Relaxed crystal structures

Rb2PtTe (Cmcm), relaxed in r2SCAN+rVV10:
{"group": "Cmcm", "cell": {"a": 10.665, "b": 7.619, "c": 6.638}, "sites": [["Pt", "4a", 0, 0, 0], ["Te", "4c", 0, 0.2609, 0.25], ["Rb", "8g", 0.1704, 0.6819, 0.25]]}

RbLiPtTe2 (P21/m), relaxed in r2SCAN+rVV10:
{"group": "P2_1/m", "cell": {"a": 7.826, "b": 3.985, "c": 9.579, "beta": 97.94}, "sites": [["Pt", "2e", 0.7003, 0.75, 0.2222], ["Te", "2e", 0.9185, 0.25, 0.2005], ["Te", "2e", 0.4824, 0.25, 0.2345], ["Li", "2e", 0.2, 0.25, 0.0233], ["Rb", "2e", 0.229, 0.75, 0.4446]]}

Rb2BaPt2Te4 (Immm), relaxed in r2SCAN+rVV10:
{"group": "Immm", "cell": {"a": 4.008, "b": 7.469, "c": 19.869}, "sites": [["Ba", "2d", 0, 0.5, 0], ["Pt", "4i", 0, 0, 0.1086], ["Te", "8l", 0.5, 0.2305, 0.1117], ["Rb", "4j", 0, 0.5, 0.23]]}

RbNaPtTe2 (Pmmn), relaxed in r2SCAN+rVV10:
{"group": "Pmmn", "origin": 2, "cell": {"a": 3.939, "b": 7.773, "c": 9.961}, "sites": [["Rb", "2a", 0.25, 0.25, 0.0438], ["Na", "2a", 0.25, 0.25, 0.4635], ["Pt", "2b", 0.25, 0.75, 0.2734], ["Te", "4e", 0.25, 0.0224, 0.7271]]}

RbK3Pt2Te4 (Pmm2), relaxed in r2SCAN+rVV10:
{"group": "Pmm2", "cell": {"a": 3.976, "b": 7.923, "c": 10.3}, "sites": [["Pt", "1a", 0, 0, 0], ["Te", "2h", 0.5, 0.2203, -0.0001], ["Rb", "1b", 0, 0.5, 0.2064], ["K", "1b", 0, 0.5, 0.7988], ["Pt", "1d", 0.5, 0.5, 0.5081], ["Te", "2g", 0, 0.2777, 0.5079], ["K", "1c", 0.5, 0, 0.297], ["K", "1c", 0.5, 0, 0.7079]]}

RbK3Pt2Te4 (Pmmn), relaxed in r2SCAN+rVV10:
{"group": "Pmmn", "origin": 2, "cell": {"a": 3.976, "b": 7.91, "c": 20.602}, "sites": [["Pt", "2b", 0.25, 0.75, 0.1305], ["Pt", "2b", 0.25, 0.75, 0.6233], ["Te", "4e", 0.25, 0.0286, 0.8695], ["Te", "4e", 0.25, 0.0281, 0.3767], ["Rb", "2a", 0.25, 0.25, 0.023], ["K", "2a", 0.25, 0.25, 0.2309], ["K", "2a", 0.25, 0.25, 0.7239], ["K", "2a", 0.25, 0.25, 0.5223]]}

RbK3Pt2Te4 (Cm), relaxed in r2SCAN+rVV10:
{"group": "Cm", "cell": {"a": 12.792, "b": 3.989, "c": 13.046, "beta": 90.38}, "sites": [["Pt", "2a", 0.5, 0, 0], ["Te", "2a", 0.078, 0, 0.1102], ["Te", "2a", 0.9231, 0, 0.8888], ["Rb", "2a", 0.1922, 0, 0.8424], ["K", "2a", 0.8043, 0, 0.121], ["Pt", "2a", 0.2369, 0, 0.4938], ["Te", "2a", 0.657, 0, 0.6014], ["Te", "2a", 0.8156, 0, 0.3848], ["K", "2a", 0.931, 0, 0.6201], ["K", "2a", 0.5469, 0, 0.3446]]}
